Relaxed structures: Cmc21 ZrGeTe4(010) on P42/mnm SnO2(100)

2 cells of ZrGeTe4(010) on 6 of SnO2(100), with [100] along [01-2]; the film is strained by +4.4% and −1.3% in the plane and −1.1% along its normal. The learned potential PET-MAD placed the film on the substrate, for up to three pairs of terminations. DFT then relaxed up to 6 Å on each side of the interface, with the rest of the substrate held and the rest of the film rigid, and the same atoms of each slab alone.

The interface (12 Ge, 96 O, 48 Sn, 48 Te and 12 Zr atoms), relaxed in r2SCAN+rVV10:
216
Lattice="6.4097 4.7519 0 -6.4097 9.5039 0 0 0 57.6" pbc="T T F"
O -0.001 1.725 6.679
O -3.206 6.477 6.679
O -0.001 6.477 6.679
O 3.204 6.477 6.679
O -3.206 11.229 6.679
O -0.001 11.229 6.679
Sn 1.601 2.321 7.714
Sn -1.603 7.073 7.714
Sn 1.601 7.073 7.714
Sn 4.806 7.073 7.714
Sn -1.603 11.825 7.714
Sn 1.601 11.825 7.714
O 0 3.425 8.573
O 3.205 3.425 8.573
O -3.205 8.177 8.573
O 0 8.177 8.573
O 3.205 8.177 8.573
O 0 12.929 8.573
O -1.604 5.725 9.231
O 1.601 5.725 9.231
O 4.806 5.725 9.231
O -4.809 10.477 9.231
O -1.604 10.477 9.231
O 1.601 10.477 9.231
Sn -0.001 0.005 10.115
Sn -3.206 4.757 10.115
Sn -0.001 4.757 10.115
Sn 3.203 4.757 10.115
Sn -3.206 9.509 10.115
Sn -0.001 9.509 10.115
O -1.604 3.822 11.023
O 1.601 3.822 11.023
O 4.806 3.822 11.023
O -4.809 8.574 11.023
O -1.604 8.574 11.023
O 1.601 8.574 11.023
O 0 1.451 11.575
O -3.205 6.203 11.575
O 0 6.203 11.575
O 3.205 6.203 11.575
O -3.205 10.955 11.575
O 0 10.955 11.575
Sn -1.602 2.376 12.487
Sn 1.602 2.376 12.487
Sn -4.807 7.128 12.487
Sn -1.602 7.128 12.487
Sn 1.602 7.128 12.487
Sn -1.602 11.88 12.487
O 0 3.3 13.411
O 3.205 3.3 13.411
O -3.205 8.052 13.411
O 0 8.052 13.411
O 3.205 8.052 13.411
O 0 12.803 13.411
O -1.602 5.676 13.94
O 1.602 5.676 13.94
O 4.807 5.676 13.94
O -4.807 10.427 13.94
O -1.602 10.427 13.94
O 1.602 10.427 13.94
Sn 0 0 14.863
Sn -3.205 4.752 14.863
Sn 0 4.752 14.863
Sn 3.205 4.752 14.863
Sn -3.205 9.504 14.863
Sn 0 9.504 14.863
O -1.602 3.828 15.787
O 1.602 3.828 15.787
O 4.807 3.828 15.787
O -4.807 8.58 15.787
O -1.602 8.58 15.787
O 1.602 8.58 15.787
O 0 1.452 16.316
O -3.205 6.204 16.316
O 0 6.204 16.316
O 3.205 6.204 16.316
O -3.205 10.956 16.316
O 0 10.956 16.316
Sn -1.602 2.376 17.239
Sn 1.602 2.376 17.239
Sn -4.807 7.128 17.239
Sn -1.602 7.128 17.239
Sn 1.602 7.128 17.239
Sn -1.602 11.88 17.239
O 0 3.3 18.163
O 3.205 3.3 18.163
O -3.205 8.052 18.163
O 0 8.052 18.163
O 3.205 8.052 18.163
O 0 12.803 18.163
O -1.602 5.676 18.692
O 1.602 5.676 18.692
O 4.807 5.676 18.692
O -4.807 10.427 18.692
O -1.602 10.427 18.692
O 1.602 10.427 18.692
Sn 0 0 19.615
Sn -3.205 4.752 19.615
Sn 0 4.752 19.615
Sn 3.205 4.752 19.615
Sn -3.205 9.504 19.615
Sn 0 9.504 19.615
O -1.6 3.824 20.529
O 1.602 3.826 20.529
O 4.807 3.825 20.532
O -4.81 8.572 20.525
O -1.601 8.576 20.527
O 1.605 8.578 20.53
O 0 1.445 21.08
O -3.198 6.189 21.081
O 0.007 6.195 21.081
O 3.205 6.195 21.082
O -3.205 10.945 21.086
O -0.005 10.939 21.089
Sn -1.6 2.381 21.984
Sn 1.601 2.388 21.984
Sn -1.592 7.135 21.987
Sn 1.606 7.138 21.991
Sn -1.605 11.888 21.989
Sn 1.603 11.871 21.977
O -3.212 8.105 22.838
O -0.001 3.348 22.889
O 3.201 3.356 22.879
O 0.012 8.121 22.867
O 3.217 8.101 22.88
O 0.003 12.849 22.873
O -1.592 5.798 23.523
O 1.607 5.806 23.539
O 4.804 5.802 23.533
O -4.815 10.557 23.519
O -1.609 10.582 23.556
O 1.621 10.562 23.551
Sn -3.213 9.447 24.332
Sn 0.011 4.703 24.396
Sn 3.204 4.695 24.395
Sn 3.228 9.445 24.391
Sn 0.018 9.463 24.397
Sn -0.012 14.198 24.376
O -1.617 8.72 25.3
O 1.609 4.091 25.438
O 4.806 4.096 25.439
O -4.811 8.849 25.404
O 1.636 8.788 25.413
O -1.583 4.129 25.46
Te 0.161 10.442 27.565
Te -2.983 7.865 27.734
Te -4.444 9.921 28.801
Te -1.27 12.353 28.868
Te 0.115 6.966 29.168
Te 3.306 9.335 29.176
Zr -1.651 9.486 29.763
Zr 1.551 11.867 29.803
Te 2.064 4.017 30.787
Te 5.273 6.397 30.786
Ge -1.263 5.444 30.925
Ge 1.952 7.803 30.938
Ge -2.884 11.369 31.601
Ge 0.323 13.758 31.606
Te -2.725 7.573 31.807
Te 0.471 9.924 31.786
Zr -0.044 3.56 32.814
Zr 3.162 5.929 32.815
Te -4.723 10.527 33.355
Te -1.518 12.903 33.355
Te 0.367 6.432 33.703
Te 3.572 8.808 33.703
Te 1.737 4.447 34.999
Te 4.942 6.823 34.999
Te -1.473 9.191 35.586
Te 1.732 11.567 35.586
Te -2.826 11.193 36.879
Te 0.378 13.569 36.879
Te -1.523 5.765 37.23
Te 1.682 8.141 37.23
Zr -3.253 8.297 37.766
Zr -0.048 10.673 37.766
Te 0.448 2.836 38.829
Te 3.653 5.212 38.829
Ge 0.316 6.63 38.984
Ge 3.52 9.005 38.984
Ge -4.484 10.205 39.641
Ge -1.28 12.581 39.641
Te -1.159 8.77 39.798
Te 2.045 11.146 39.798
Zr 1.554 4.738 40.858
Zr 4.759 7.114 40.858
Te -3.12 11.715 41.395
Te 0.085 14.091 41.395
Te -1.236 5.244 41.743
Te 1.969 7.62 41.743
Te 0.135 3.259 43.038
Te 3.34 5.635 43.038
Te -3.076 8.003 43.626
Te 0.129 10.379 43.626
Te -4.429 10.005 44.919
Te -1.224 12.381 44.919
Te 0.08 6.953 45.27
Te 3.285 9.329 45.27
Zr -1.65 9.485 45.806
Zr 1.554 11.861 45.806
Te 2.058 4.006 46.816
Te 5.263 6.382 46.816
Ge -1.285 5.433 47.008
Ge 1.92 7.809 47.008
Ge -6.074 9.007 47.653
Ge -2.869 11.383 47.653
Te -2.752 7.565 47.833
Te 0.452 9.941 47.833
Zr -0.055 3.556 48.843
Zr 3.149 5.932 48.843
Te -4.697 10.516 49.401
Te -1.492 12.892 49.401
Te 0.351 6.407 49.768
Te 3.556 8.783 49.768
Te 1.781 4.401 50.962
Te 4.985 6.777 50.962

The strained slab of Cmc21 ZrGeTe4(010) alone (12 Ge, 48 Te and 12 Zr atoms), relaxed in r2SCAN+rVV10:
72
Lattice="6.4097 4.7519 0 -6.4097 9.5039 0 0 0 38.4" pbc="T T F"
Te -3.011 7.991 7.505
Te 0.194 10.367 7.506
Te -4.442 9.977 8.707
Te -1.237 12.353 8.707
Te -3.091 4.609 9.083
Te 0.113 6.986 9.083
Zr -1.642 9.511 9.656
Zr 1.563 11.887 9.656
Te 2.078 4.034 10.674
Te 5.282 6.41 10.674
Ge -1.245 5.447 10.836
Ge 1.96 7.823 10.836
Ge -6.074 9.011 11.492
Ge -2.869 11.387 11.492
Te -2.721 7.586 11.675
Te 0.484 9.962 11.675
Zr -0.034 3.573 12.7
Zr 3.171 5.949 12.7
Te -4.71 10.541 13.24
Te -1.505 12.916 13.24
Te 0.379 6.446 13.588
Te 3.584 8.822 13.588
Te 1.75 4.461 14.883
Te 4.955 6.837 14.883
Te -1.46 9.204 15.471
Te 1.744 11.58 15.471
Te -2.814 11.206 16.764
Te 0.391 13.582 16.764
Te -1.51 5.779 17.115
Te 1.695 8.155 17.115
Zr -3.24 8.31 17.651
Zr -0.035 10.686 17.651
Te 0.461 2.849 18.714
Te 3.665 5.225 18.714
Ge -2.877 4.267 18.869
Ge 0.328 6.643 18.869
Ge -4.472 10.218 19.526
Ge -1.267 12.594 19.526
Te -1.147 8.783 19.683
Te 2.058 11.159 19.683
Zr 1.567 4.752 20.743
Zr 4.771 7.128 20.743
Te -3.107 11.729 21.28
Te 0.097 14.105 21.28
Te -1.223 5.258 21.628
Te 1.982 7.634 21.628
Te 0.148 3.273 22.923
Te 3.353 5.649 22.923
Te -3.063 8.016 23.511
Te 0.142 10.392 23.511
Te -4.416 10.018 24.804
Te -1.211 12.394 24.804
Te 0.092 6.966 25.155
Te 3.297 9.342 25.155
Zr -1.638 9.498 25.691
Zr 1.567 11.874 25.691
Te 2.071 4.019 26.701
Te 5.276 6.395 26.701
Ge -1.272 5.446 26.893
Ge 1.933 7.822 26.893
Ge -6.061 9.02 27.538
Ge -2.856 11.396 27.538
Te -2.74 7.578 27.717
Te 0.465 9.954 27.717
Zr -0.043 3.569 28.728
Zr 3.162 5.945 28.728
Te -4.684 10.53 29.285
Te -1.479 12.905 29.285
Te 0.363 6.42 29.653
Te 3.568 8.796 29.653
Te 1.793 4.414 30.847
Te 4.998 6.79 30.847
